Relaxed structures from a DFT study of an O vacancy near the interface of GeO2 on Ge(001)

They can include metastable forms and reference structures, such as a clean host or a free molecule. Learned potentials proposed many of the starting structures, and made any amorphous part.

A periodic cell (Ge124H6O62, charge -2), relaxed in HSE06:
192
Lattice="11.3532 0 0 0 11.3532 0 0.4811 -0.3806 28.5721" pbc="T T T"
O 8.184 2.085 0.037
O 5.05 4.848 0.133
H 4.488 9.111 0.153
O 5.915 0.505 0.63
O 3.215 2.838 0.872
O 8.556 8.228 0.921
H 11.183 5.515 1.15
Ge 1.971 1.67 1.346
Ge 2.022 7.447 1.278
Ge 7.259 1.395 1.35
Ge 9.731 9.475 1.373
Ge 4.304 4.07 1.522
Ge 10.195 4.403 1.493
Ge 3.871 9.128 1.532
Ge 7.406 7.078 1.663
Ge 0.188 2.77 2.702
Ge 2.942 5.668 2.749
Ge 0.203 8.402 2.669
Ge 3.047 11.189 2.65
Ge 8.615 11.213 2.705
Ge 5.919 2.802 2.842
Ge 5.733 8.335 2.913
Ge 8.725 5.573 3.019
Ge 4.471 1.263 4.133
Ge 10.104 1.289 4.091
Ge 1.529 9.9 4.136
Ge 1.561 4.195 4.168
Ge 10.195 7.049 4.25
Ge 7.188 9.862 4.192
Ge 7.261 4.167 4.338
Ge 4.391 6.896 4.313
Ge 3.023 2.735 5.522
Ge 8.722 2.695 5.606
Ge 2.955 8.437 5.577
Ge 8.683 8.466 5.575
Ge 0.131 11.273 5.592
Ge 5.836 11.267 5.649
Ge 5.817 5.542 5.735
Ge 0.198 5.587 5.657
Ge 7.281 1.316 7.049
Ge 1.576 1.354 6.969
Ge 10.106 4.156 7.029
Ge 7.273 7.041 7.014
Ge 4.393 9.836 7.017
Ge 10.073 9.863 7.04
Ge 4.39 4.103 7.073
Ge 1.595 7.015 7.059
Ge 2.975 -0.072 8.396
Ge 0.184 2.752 8.437
Ge 8.673 5.601 8.41
Ge 0.142 8.424 8.443
Ge 5.839 8.436 8.437
Ge 8.675 -0.088 8.487
Ge 5.848 2.72 8.464
Ge 3.003 5.58 8.473
Ge 4.389 1.315 9.849
Ge 7.26 4.196 9.832
Ge 1.583 9.854 9.825
Ge 10.122 1.341 9.871
Ge 1.573 4.165 9.891
Ge 4.443 7.007 9.87
Ge 10.069 7.002 9.862
Ge 7.235 9.848 9.892
Ge 8.702 2.812 11.234
Ge 3.015 8.46 11.248
Ge 5.771 -0.097 11.279
Ge 11.541 -0.105 11.267
Ge 3.012 2.744 11.3
Ge 5.844 5.574 11.285
Ge 11.489 5.591 11.278
Ge 8.658 8.417 11.299
Ge 7.2 1.42 12.558
Ge 1.58 7.041 12.627
Ge 1.612 1.284 12.708
Ge 4.416 4.184 12.729
Ge 10.094 4.185 12.735
Ge 7.228 6.994 12.721
Ge 10.122 9.84 12.682
Ge 4.373 9.857 12.759
Ge 8.616 -0.002 13.884
Ge 11.552 2.71 14.078
Ge 5.854 2.751 14.122
Ge 2.955 5.64 14.073
Ge 5.773 8.394 14.137
Ge 11.582 8.42 14.12
Ge 8.675 5.626 14.152
Ge 2.979 -0.088 14.254
Ge 7.303 9.89 15.303
Ge 10.041 1.285 15.379
Ge 1.613 4.151 15.473
Ge 10.177 6.992 15.549
Ge 4.519 1.293 15.614
Ge 7.256 4.189 15.555
Ge 4.257 7.062 15.606
Ge 1.547 9.819 15.717
Ge 9.161 8.971 16.555
Ge 10.871 10.798 16.72
Ge 8.924 2.91 16.815
Ge 5.631 5.49 16.846
Ge 6.014 -0.186 16.886
Ge 3.334 3.061 16.866
Ge 11.343 5.294 16.886
O 10.083 4.132 17.294
Ge 2.95 8.463 17.267
O 4.486 4.277 17.459
H 6.914 0.683 17.761
O 6.39 6.455 18.12
H 0.59 5.676 18.218
O 8.41 8.848 18.156
O 10.748 0.174 18.337
O 2.542 2.468 18.32
O 8.425 2.193 18.351
Ge 4.701 9.775 18.393
O 2.063 7.518 18.528
O 10.684 7.561 19.287
O 3.961 11.093 19.285
O 6.776 3.959 19.598
O 5.547 8.76 19.564
Ge 6.348 7.219 19.701
Ge 9.185 8.404 19.658
O 1.052 9.807 19.66
Ge 0.954 8.067 19.791
Ge 8.241 3.024 19.878
Ge 11.01 10.832 19.914
Ge 2.594 2.971 19.993
O 9.666 3.94 20.198
O 3.883 4.104 20.238
O 1.108 3.783 20.317
O 7.952 7.432 20.382
O 9.66 9.864 20.491
Ge 5.508 4.428 20.727
O 5.541 6.162 20.83
Ge 3.93 0.281 20.94
O 11.334 0.785 20.969
O 2.767 1.568 20.989
O 7.994 1.938 21.21
O 5.538 0.845 21.286
Ge 11.024 3.941 21.296
O 1.284 7.633 21.422
O 10.971 5.51 21.948
O 3.413 10.333 21.942
Ge 6.529 1.959 22.182
O 5.882 3.589 22.206
O 5.455 8.428 22.526
O 10.907 2.844 22.639
Ge 11.264 1.137 22.685
Ge 11.72 6.858 22.753
Ge 4.318 9.556 23.215
O 10.031 0.154 23.369
O 1.377 0.877 23.548
O 7.47 6.489 23.505
O 10.396 7.651 23.492
O 3.686 2.456 23.714
Ge 5.957 7.22 23.725
O 6.977 1.554 23.793
O 1.664 6.328 23.811
H 3.984 3.316 24.023
O 4.503 6.218 23.978
O 5.138 10.865 24.003
O 3.127 8.748 24.194
Ge 9.148 6.462 24.5
Ge 3.064 7.032 24.578
Ge 6.596 0.105 24.693
Ge 2.361 1.813 24.663
O 7.989 10.41 24.738
Ge 9.607 -0.274 25.02
O 5.909 8.278 25.154
O 10.768 9.89 25.567
O 3.038 0.541 25.655
O 1.605 2.947 25.663
O 8.676 7.73 25.846
Ge 11.571 4.16 25.863
H 9.579 0.921 25.951
O 6.312 0.619 26.34
O 2.938 6.833 26.306
Ge 7.088 8.013 26.41
O 10.468 2.921 26.803
Ge 11.47 9.256 27.009
O 11.591 7.528 27.147
O 1.808 9.693 27.074
Ge 2.712 -0.185 27.165
O 6.413 6.59 27.206
O 1.07 4.911 27.434
Ge 1.664 6.517 27.481
O 6.89 9.383 27.507
Ge 5.973 10.86 27.63
O 8.159 4.347 27.658
O 4.251 10.679 27.818
Ge 9.448 3.234 28.134
O 1.846 0.765 28.359
Ge 6.978 5.428 28.364
O 10.639 9.879 28.428

A periodic cell (Ge248H12O125, charge +2), relaxed in HSE06:
385
Lattice="11.3532 11.3532 0 -11.3532 11.3532 0 0.4811 -0.3806 28.5721" pbc="T T T"
H 3.922 9.665 0.037
O -10.011 12.183 0.01
O -3.088 13.381 0.001
H -6.992 9.315 0.103
O 1.313 12.324 0.148
O -6.123 15.895 0.061
O 5 16.166 0.136
O 5.86 11.796 0.398
O -5.472 11.874 0.537
O -2.754 19.537 0.747
O -2.753 8.23 0.796
O -8.187 14.117 0.798
O 3.128 14.172 0.876
H -0.183 5.402 0.986
H -0.162 16.856 1.119
Ge 7.202 12.649 1.225
Ge 2.005 7.411 1.277
Ge -1.573 9.463 1.329
Ge -4.094 12.699 1.304
Ge -1.574 20.762 1.298
Ge 2.132 18.788 1.387
Ge -1.156 4.337 1.495
Ge -7.422 9.19 1.548
Ge 3.761 9.24 1.489
Ge -9.36 12.947 1.457
Ge -7.026 15.29 1.462
Ge 4.287 15.361 1.539
Ge -3.918 18.421 1.534
Ge -3.878 7.103 1.643
Ge 1.992 13.023 1.633
Ge -1.111 15.764 1.618
Ge 8.622 11.165 2.602
Ge 0.188 2.722 2.723
Ge 2.982 5.598 2.67
Ge 0.188 8.366 2.677
Ge 5.721 8.364 2.725
Ge -2.721 11.185 2.668
Ge 0.215 19.718 2.668
Ge -8.276 11.165 2.767
Ge -5.431 14.079 2.839
Ge 5.917 14.062 2.795
Ge 2.989 16.968 2.816
Ge -5.566 8.345 2.891
Ge 3.03 11.167 2.856
Ge 0.184 14.134 2.862
Ge -2.602 5.56 2.999
Ge -2.668 16.954 3.018
Ge 1.574 4.178 4.143
Ge 7.182 9.838 4.106
Ge -1.286 12.61 4.125
Ge 10.081 12.593 4.059
Ge 4.401 6.92 4.196
Ge 1.477 9.845 4.208
Ge -9.825 9.856 4.166
Ge -4.133 9.859 4.194
Ge -6.839 12.58 4.201
Ge 4.515 12.598 4.216
Ge -4.088 4.119 4.277
Ge -1.141 7.004 4.27
Ge -4.112 15.496 4.312
Ge 1.575 15.568 4.266
Ge 4.441 18.257 4.311
Ge -1.153 18.381 4.26
Ge -8.324 14.076 5.527
Ge -2.63 2.663 5.584
Ge -8.378 8.408 5.598
Ge -2.66 8.437 5.582
Ge 2.97 8.394 5.573
Ge 0.093 11.249 5.636
Ge -2.65 14.042 5.62
Ge 3.039 14.075 5.578
Ge -2.688 19.81 5.551
Ge 0.11 22.598 5.588
Ge 0.229 5.554 5.666
Ge -5.477 11.232 5.695
Ge 5.886 11.214 5.665
Ge -5.55 16.916 5.675
Ge 0.187 16.946 5.715
Ge 5.846 16.862 5.711
Ge -1.234 4.117 7.014
Ge -4.067 7.003 7.013
Ge -6.945 9.807 7.035
Ge 4.407 9.799 7.013
Ge 10.056 9.845 7.034
Ge -9.782 12.683 6.957
Ge 1.572 12.677 6.986
Ge -6.96 15.472 7.048
Ge -1.253 15.485 7.047
Ge -4.087 18.375 6.996
Ge 1.615 6.985 7.069
Ge -1.298 9.834 7.069
Ge 7.306 12.644 7.055
Ge -4.062 12.662 7.078
Ge 4.414 15.455 7.087
Ge 1.606 18.363 7.09
Ge 0.186 2.719 8.445
Ge -2.661 5.569 8.408
Ge -5.504 8.398 8.449
Ge 0.152 8.401 8.447
Ge 5.845 8.406 8.448
Ge 2.985 11.248 8.399
Ge -8.376 11.263 8.397
Ge -2.689 16.939 8.414
Ge 3.011 5.557 8.492
Ge -2.679 11.25 8.518
Ge 8.686 11.247 8.509
Ge -5.51 14.081 8.457
Ge 0.181 14.078 8.457
Ge 5.861 14.05 8.466
Ge 3.011 16.914 8.494
Ge 0.136 19.772 8.451
Ge -4.084 4.175 9.833
Ge -9.774 9.846 9.83
Ge 1.587 9.831 9.83
Ge 4.393 12.649 9.845
Ge -6.962 12.663 9.838
Ge -4.101 15.54 9.841
Ge -1.226 1.32 9.895
Ge 1.579 4.134 9.896
Ge -6.905 6.986 9.887
Ge -1.271 6.976 9.86
Ge 4.447 6.985 9.888
Ge -4.121 9.826 9.902
Ge 7.237 9.828 9.899
Ge -1.231 12.673 9.898
Ge 1.577 15.493 9.9
Ge -1.282 18.337 9.861
Ge 0.197 -0.123 11.291
Ge 3.023 2.72 11.311
Ge -2.656 2.795 11.255
Ge -5.504 5.546 11.296
Ge 0.144 5.568 11.284
Ge 5.843 5.552 11.312
Ge -8.34 8.446 11.256
Ge -2.689 8.395 11.298
Ge 3.013 8.44 11.265
Ge 8.66 8.393 11.305
Ge 0.197 11.224 11.282
Ge 5.772 11.245 11.287
Ge -5.582 11.25 11.283
Ge 3.015 14.07 11.309
Ge -2.661 14.152 11.251
Ge 0.141 16.927 11.287
Ge 1.59 7.006 12.638
Ge -4.162 12.761 12.578
Ge 7.184 12.764 12.577
Ge 1.594 18.368 12.637
Ge 1.637 1.259 12.719
Ge -1.254 4.172 12.743
Ge -4.119 6.976 12.718
Ge 7.229 6.98 12.732
Ge -1.226 9.809 12.684
Ge 10.125 9.807 12.686
Ge 1.619 12.614 12.721
Ge -1.26 15.527 12.743
Ge 4.418 15.509 12.737
Ge 4.422 4.15 12.752
Ge -6.979 9.846 12.762
Ge 4.37 9.85 12.766
Ge -2.729 11.335 13.882
Ge 8.613 11.332 13.872
Ge 0.231 2.704 14.068
Ge 2.963 5.61 14.1
Ge -5.574 8.376 14.138
Ge 0.221 8.377 14.118
Ge 5.769 8.385 14.144
Ge 0.209 14.054 14.083
Ge 2.976 16.975 14.098
Ge 0.231 19.739 14.122
Ge -2.687 5.612 14.16
Ge -5.506 14.074 14.171
Ge 5.828 14.083 14.16
Ge -2.687 16.963 14.166
Ge -8.355 11.246 14.282
Ge 2.981 11.252 14.28
Ge -4.053 9.88 15.296
Ge 7.274 9.903 15.303
Ge 10.067 12.624 15.326
Ge -1.309 12.633 15.375
Ge 1.614 4.133 15.504
Ge 1.599 15.509 15.487
Ge -4.118 4.188 15.56
Ge -1.191 6.978 15.562
Ge 4.265 7.047 15.621
Ge -4.104 15.538 15.582
Ge -1.196 18.346 15.553
Ge 4.287 18.398 15.637
Ge 1.531 9.783 15.694
Ge -6.837 12.614 15.679
Ge 4.477 12.649 15.676
Ge 1.552 21.137 15.705
Ge 9.149 8.995 16.525
Ge -2.204 8.968 16.556
Ge -2.415 2.894 16.725
Ge -0.471 10.791 16.7
Ge 10.894 10.803 16.683
Ge -2.419 14.261 16.812
Ge 3.326 3.051 16.927
Ge -0.028 5.272 16.894
Ge 5.627 5.484 16.897
Ge -5.318 11.118 16.923
Ge 5.989 11.161 16.912
Ge 3.292 14.445 16.941
Ge -0.028 16.651 16.89
Ge 5.642 16.827 16.929
O -1.286 4.103 17.299
Ge 2.913 8.413 17.256
O -1.274 15.482 17.328
Ge 2.943 19.771 17.274
O 4.504 4.252 17.506
O 4.485 15.62 17.532
H -4.421 11.968 17.825
H 6.879 11.993 17.831
O 8.387 8.881 18.135
H 0.55 5.625 18.247
O 6.332 6.415 18.247
O -2.974 8.843 18.162
O 8.446 13.465 18.242
H 0.58 17.002 18.229
O -4.96 6.326 18.298
O -0.464 11.532 18.328
O 10.88 11.536 18.316
O 2.543 2.53 18.43
Ge -6.643 9.701 18.42
Ge 4.629 9.766 18.378
O -2.874 13.566 18.385
O 2.063 7.434 18.545
O 2.47 14.001 18.459
O 2.074 18.768 18.539
O -0.71 7.54 19.308
O -7.324 11.09 19.288
O 3.836 11.088 19.275
O -0.716 18.884 19.29
O 5.449 8.77 19.604
O 6.821 15.175 19.638
Ge -2.166 19.83 19.614
Ge -2.172 8.46 19.652
O -5.906 8.644 19.654
O 1.116 9.714 19.713
O -4.496 15.376 19.655
Ge 0.931 19.334 19.739
O 1.133 21.059 19.655
Ge -4.973 7.182 19.82
Ge 6.341 7.285 19.751
Ge 0.931 7.984 19.767
Ge 8.308 14.25 19.773
Ge -0.234 10.807 19.879
Ge 11.147 10.806 19.858
Ge -3.02 14.441 19.874
Ge 2.7 3.031 20.085
O -1.62 3.806 20.136
Ge 2.661 14.496 20.107
O -1.582 15.359 20.23
O 3.942 4.239 20.282
O 7.937 7.598 20.43
O 3.982 15.59 20.386
O -3.38 7.541 20.478
O -1.63 9.916 20.465
O 9.754 9.907 20.457
O 1.229 3.8 20.596
O 1.251 15.339 20.694
Ge 5.651 15.696 20.829
Ge -5.773 15.834 20.77
O 0.303 0.702 20.93
Ge -7.29 11.634 20.927
Ge 3.879 11.654 20.899
O 0.246 12.084 20.943
O 5.713 6.216 21.034
O 8.074 13.063 21.033
O -5.505 6.06 21.093
O -8.341 13.004 21.096
O 2.944 13.098 21.114
O -3.237 13.365 21.227
Ge -0.349 3.817 21.316
O 5.552 11.905 21.343
O 1.179 7.509 21.432
O -5.662 12.103 21.352
Ge -0.33 15.324 21.429
O 1.151 18.871 21.412
O -7.796 10.31 21.925
O 3.205 10.47 21.991
Ge 6.659 13.043 22.039
O -0.558 5.348 22.073
Ge -4.723 13.331 22.144
O 5.988 14.661 22.228
O -5.431 14.931 22.223
O 5.313 8.545 22.401
O -0.562 16.771 22.358
O -5.69 8.417 22.548
Ge 0.077 1.05 22.613
O -0.61 2.642 22.58
Ge -0.009 12.429 22.62
Ge 0.301 6.694 22.714
O -0.49 14.093 22.653
Ge 0.285 18.208 22.777
Ge 4.111 9.573 23.145
O 7.54 6.967 23.248
Ge -6.891 9.539 23.188
O 10.373 11.163 23.217
O -1.132 11.301 23.247
O -1.086 19.206 23.378
Ge 5.817 7.249 23.454
O -1.037 7.523 23.514
O 7.246 12.383 23.553
O 1.449 0.99 23.669
O -3.741 6.322 23.668
Ge -5.309 7.121 23.684
O 1.43 12.335 23.657
O 3.547 2.831 23.832
O 4.462 6.171 23.763
O -4.324 12.937 23.775
O 4.539 17.513 23.839
O 1.543 6.246 23.864
O 3.893 13.732 24.016
H 4.262 14.623 24.035
O 1.514 17.889 23.971
O 3.01 8.646 24.114
O -8.103 8.701 24.121
O 5.04 10.701 24.122
Ge -2.641 19.294 24.127
H 3.965 3.611 24.205
O 8.22 9.838 24.18
O -6.25 10.837 24.156
Ge 6.706 10.988 24.418
Ge -2.198 6.659 24.53
Ge 3.014 6.932 24.494
O -3.375 10.397 24.549
Ge 2.252 13.579 24.498
Ge 3.124 18.367 24.513
Ge -4.732 11.493 24.645
Ge 2.159 2.228 24.677
Ge 9.75 10.805 24.778
O 1.013 3.517 24.901
Ge -1.78 11.073 24.861
O 1.328 15.028 24.864
O -1.336 5.214 25.024
O 5.861 8.163 24.998
O -5.368 8.143 25.117
O -0.866 9.799 25.597
H 9.334 11.963 25.649
O -0.777 20.85 25.552
H -1.803 12.355 25.668
O -2.882 19.008 25.83
Ge -0.147 4.3 25.928
O -2.673 7.574 25.949
O 6.892 11.372 26.096
O -8.675 12.792 26.134
O 3.053 6.636 26.211
O 3.154 18.011 26.225
O -4.861 12.013 26.302
O 2.167 13.215 26.326
Ge 6.796 7.776 26.413
Ge -4.307 7.948 26.469
O -9.609 10.015 26.516
O 1.692 10.367 26.497
Ge 0.978 14.811 26.57
O -1.008 3 26.734
O 0.578 7.814 26.839
Ge 0.207 9.497 26.902
Ge 0.272 20.538 26.927
O 6.364 6.235 27.034
O -0.568 14.171 26.962
O 4.273 11.29 27.081
Ge -8.693 11.372 27.12
O 0.574 18.819 27.058
O 0.765 5.154 27.16
Ge 2.582 11.644 27.229
O -4.987 6.564 27.268
Ge 1.728 6.614 27.402
O -4.454 9.4 27.419
O -7.105 10.717 27.409
Ge 5.926 10.769 27.428
O 6.413 9.072 27.519
Ge -5.375 10.897 27.527
O 1.513 16.11 27.548
Ge 2.004 17.87 27.54
O -2.978 15.627 27.563
O -3.261 4.322 27.656
Ge -2.001 3.21 28.176
Ge -1.791 14.53 28.264
Ge -4.283 16.579 28.3
Ge -4.415 5.396 28.437
O -0.48 9.905 28.448
O -0.525 21.118 28.356
O 8.603 12.992 28.472
